Relaxed structures from a DFT study of the reaction NH3(g) + H* → NH2* + H2(g) (exchange with a surface group; the molecule's H atom bonds to the surface group's H atom, and the rest of the molecule stays on the surface) at a surface Ga atom on otherwise clean GaN(11-20)

They can include metastable forms and reference structures, such as a clean host or a free molecule. Learned potentials proposed many of the starting structures, and made any amorphous part.

A slab (Ga40H21N41), relaxed in r2SCAN+rVV10 with the first 32 atoms held:
102
Lattice="11.0051 0 0 0 10.3482 0 0 0 22.5" pbc="T T F"
H 3.844 2.071 6
H 9.347 2.071 6
H 1.658 4.658 6
H 7.161 4.658 6
H 3.844 7.245 6
H 9.347 7.245 6
H 1.658 9.832 6
H 7.161 9.832 6
H 1.394 2.281 6.458
H 6.897 2.281 6.458
H 4.109 4.868 6.458
H 9.611 4.868 6.458
H 1.394 7.455 6.458
H 6.897 7.455 6.458
H 4.109 10.042 6.458
H 9.611 10.042 6.458
Ga 0.917 0 7.284
Ga 6.42 0 7.284
N 0.917 1.949 7.284
N 6.42 1.949 7.284
Ga 4.585 2.587 7.284
Ga 10.088 2.587 7.284
N 4.585 4.536 7.284
N 10.088 4.536 7.284
Ga 0.917 5.174 7.284
Ga 6.42 5.174 7.284
N 0.917 7.123 7.284
N 6.42 7.123 7.284
Ga 4.585 7.761 7.284
Ga 10.088 7.761 7.284
N 4.585 9.71 7.284
N 10.088 9.71 7.284
Ga 3.648 0.033 8.867
Ga 9.145 0.027 8.866
N 3.69 1.977 8.895
N 9.187 1.972 8.889
Ga 1.86 2.614 8.869
Ga 7.355 2.621 8.873
N 1.819 4.56 8.892
N 7.309 4.565 8.902
Ga 3.654 5.198 8.873
Ga 9.14 5.198 8.869
N 3.685 7.144 8.89
N 9.188 7.145 8.888
Ga 1.855 7.787 8.869
Ga 7.357 7.784 8.87
N 1.817 9.733 8.889
N 7.318 9.731 8.886
Ga 0.895 0.029 10.445
N 6.435 7.153 10.448
Ga 4.605 7.791 10.449
Ga 6.412 0.033 10.452
N 0.927 1.98 10.457
N 6.446 1.98 10.458
Ga 4.61 2.609 10.475
Ga 10.09 2.617 10.459
N 4.579 4.563 10.466
N 10.067 4.566 10.457
Ga 0.898 5.203 10.453
Ga 6.42 5.203 10.509
N 0.928 7.154 10.455
Ga 10.091 7.785 10.459
N 4.57 9.742 10.453
N 10.065 9.739 10.455
Ga 3.651 0.035 12.074
Ga 9.136 0.02 12.091
N 3.675 1.983 12.063
N 9.174 1.965 12.075
Ga 1.861 2.611 12.074
Ga 7.338 2.628 12.121
N 1.85 4.56 12.066
N 7.305 4.565 12.106
Ga 3.677 5.212 12.054
Ga 9.126 5.179 12.099
N 3.661 7.148 12.06
N 9.166 7.131 12.068
Ga 1.848 7.788 12.089
Ga 7.331 7.754 12.108
N 1.831 9.734 12.056
N 7.331 9.711 12.053
Ga 0.717 0.137 13.41
Ga 6.246 0.134 13.417
Ga 10.274 2.729 13.438
Ga 0.725 5.336 13.407
Ga 4.787 7.908 13.415
Ga 10.253 7.903 13.435
N 6.409 1.939 13.622
Ga 4.676 2.625 13.611
N 4.598 4.546 13.628
N 10.089 4.536 13.635
N 0.931 7.142 13.648
N 6.416 7.128 13.64
N 10.063 9.717 13.644
N 0.955 1.952 13.668
N 4.548 9.726 13.657
Ga 6.501 5.243 13.804
H 4.103 4.87 14.459
H 2.575 1.945 14.891
H 3.794 0.8 14.971
N 3.58 1.805 15.098
H 7.099 4.657 15.107
H 3.793 2.081 16.049

A slab (Ga40H21N41), relaxed in r2SCAN+rVV10 with the first 32 atoms held:
102
Lattice="11.0051 0 0 0 10.3482 0 0 0 22.5" pbc="T T F"
H 3.844 2.071 6
H 9.347 2.071 6
H 1.658 4.658 6
H 7.161 4.658 6
H 3.844 7.245 6
H 9.347 7.245 6
H 1.658 9.832 6
H 7.161 9.832 6
H 1.394 2.281 6.458
H 6.897 2.281 6.458
H 4.109 4.868 6.458
H 9.611 4.868 6.458
H 1.394 7.455 6.458
H 6.897 7.455 6.458
H 4.109 10.042 6.458
H 9.611 10.042 6.458
Ga 0.917 0 7.284
Ga 6.42 0 7.284
N 0.917 1.949 7.284
N 6.42 1.949 7.284
Ga 4.585 2.587 7.284
Ga 10.088 2.587 7.284
N 4.585 4.536 7.284
N 10.088 4.536 7.284
Ga 0.917 5.174 7.284
Ga 6.42 5.174 7.284
N 0.917 7.123 7.284
N 6.42 7.123 7.284
Ga 4.585 7.761 7.284
Ga 10.088 7.761 7.284
N 4.585 9.71 7.284
N 10.088 9.71 7.284
Ga 3.643 0.027 8.865
Ga 9.15 0.032 8.869
N 3.683 1.973 8.888
N 9.193 1.976 8.894
Ga 1.85 2.616 8.872
Ga 7.364 2.62 8.869
N 1.819 4.561 8.891
N 7.308 4.564 8.903
Ga 3.65 5.201 8.87
Ga 9.143 5.196 8.872
N 3.685 7.145 8.89
N 9.189 7.144 8.888
Ga 1.853 7.787 8.87
Ga 7.359 7.783 8.869
N 1.815 9.733 8.89
N 7.32 9.731 8.886
Ga 6.41 0.025 10.448
Ga 4.601 2.612 10.445
N 6.434 7.154 10.45
Ga 4.604 7.793 10.449
Ga 0.898 0.035 10.452
N 0.937 1.983 10.459
N 6.434 1.977 10.457
Ga 10.098 2.615 10.484
N 4.577 4.561 10.468
N 10.068 4.567 10.456
Ga 0.896 5.202 10.455
Ga 6.42 5.206 10.507
N 0.93 7.154 10.455
Ga 10.094 7.784 10.459
N 4.566 9.744 10.452
N 10.071 9.737 10.456
Ga 3.655 5.219 12.044
Ga 3.637 0.018 12.086
Ga 9.154 0.031 12.085
N 3.665 1.976 12.064
N 9.181 1.97 12.07
Ga 1.82 2.617 12.115
Ga 7.376 2.623 12.076
N 1.847 4.564 12.066
N 7.306 4.559 12.105
Ga 9.146 5.174 12.108
N 3.66 7.146 12.058
N 9.17 7.136 12.068
Ga 1.842 7.788 12.095
Ga 7.341 7.754 12.104
N 1.821 9.733 12.062
N 7.343 9.713 12.05
Ga 6.23 0.102 13.399
Ga 0.737 0.168 13.436
Ga 4.783 2.666 13.418
Ga 0.705 5.325 13.408
Ga 4.788 7.897 13.41
Ga 10.261 7.907 13.441
N 6.449 1.921 13.648
Ga 10.169 2.691 13.624
N 4.607 4.539 13.619
N 10.073 4.551 13.647
N 0.932 7.136 13.647
N 6.424 7.127 13.642
N 4.554 9.712 13.635
N 0.918 1.973 13.652
N 10.064 9.726 13.667
Ga 6.527 5.252 13.802
H 4.106 4.793 14.47
H 8.065 2.041 14.891
H 9.257 0.89 15.104
N 9.062 1.897 15.121
H 7.101 4.627 15.101
H 9.256 2.28 16.039

A slab (Ga40H21N41), relaxed in r2SCAN+rVV10 with the first 32 atoms held:
102
Lattice="11.0051 0 0 0 10.3482 0 0 0 22.5" pbc="T T F"
H 3.844 2.071 6
H 9.347 2.071 6
H 1.658 4.658 6
H 7.161 4.658 6
H 3.844 7.245 6
H 9.347 7.245 6
H 1.658 9.832 6
H 7.161 9.832 6
H 1.394 2.281 6.458
H 6.897 2.281 6.458
H 4.109 4.868 6.458
H 9.611 4.868 6.458
H 1.394 7.455 6.458
H 6.897 7.455 6.458
H 4.109 10.042 6.458
H 9.611 10.042 6.458
Ga 0.917 0 7.284
Ga 6.42 0 7.284
N 0.917 1.949 7.284
N 6.42 1.949 7.284
Ga 4.585 2.587 7.284
Ga 10.088 2.587 7.284
N 4.585 4.536 7.284
N 10.088 4.536 7.284
Ga 0.917 5.174 7.284
Ga 6.42 5.174 7.284
N 0.917 7.123 7.284
N 6.42 7.123 7.284
Ga 4.585 7.761 7.284
Ga 10.088 7.761 7.284
N 4.585 9.71 7.284
N 10.088 9.71 7.284
Ga 3.648 0.019 8.871
Ga 9.149 0.024 8.868
N 3.685 1.97 8.887
N 9.188 1.972 8.888
Ga 1.858 2.614 8.867
Ga 7.358 2.618 8.867
N 1.817 4.56 8.896
N 7.311 4.561 8.896
Ga 3.65 5.212 8.871
Ga 9.142 5.204 8.866
N 9.185 7.146 8.887
N 3.693 7.151 8.899
Ga 1.861 7.784 8.874
Ga 7.35 7.787 8.873
N 1.816 9.732 8.888
N 7.32 9.735 8.886
Ga 4.6 2.611 10.444
Ga 10.105 2.614 10.445
N 6.429 7.157 10.447
Ga 0.911 0.021 10.458
Ga 6.404 0.02 10.452
N 0.938 1.978 10.457
N 6.435 1.977 10.455
N 4.566 4.56 10.475
N 10.07 4.564 10.458
Ga 0.902 5.211 10.458
Ga 6.404 5.217 10.475
N 0.927 7.155 10.459
Ga 4.592 7.79 10.508
Ga 10.091 7.788 10.458
N 4.569 9.743 10.452
N 10.076 9.741 10.452
Ga 9.153 0.018 12.085
N 3.671 1.956 12.055
N 9.173 1.967 12.056
Ga 1.858 2.606 12.089
Ga 7.355 2.61 12.076
N 1.831 4.554 12.088
N 7.304 4.552 12.07
Ga 9.126 5.2 12.07
Ga 3.642 5.254 12.051
N 9.14 7.143 12.055
N 3.677 7.162 12.091
Ga 1.864 7.774 12.11
Ga 7.289 7.784 12.118
N 1.836 9.725 12.068
N 7.344 9.736 12.05
Ga 3.675 10.321 12.116
Ga 0.747 0.139 13.437
Ga 6.236 0.095 13.431
Ga 4.769 2.627 13.422
Ga 10.285 2.716 13.41
Ga 0.696 5.329 13.428
Ga 10.232 7.92 13.418
N 4.613 4.512 13.627
Ga 6.419 5.343 13.612
N 0.884 7.13 13.635
N 6.406 7.175 13.646
N 10.071 9.734 13.645
N 6.462 1.942 13.669
N 0.946 1.958 13.65
N 10.034 4.528 13.659
N 4.574 9.726 13.664
Ga 4.607 7.816 13.813
H 4.118 4.849 14.453
H 8.425 4.531 14.889
H 7.197 3.402 15.002
H 3.84 7.157 15.016
N 7.419 4.404 15.103
H 7.227 4.722 16.045
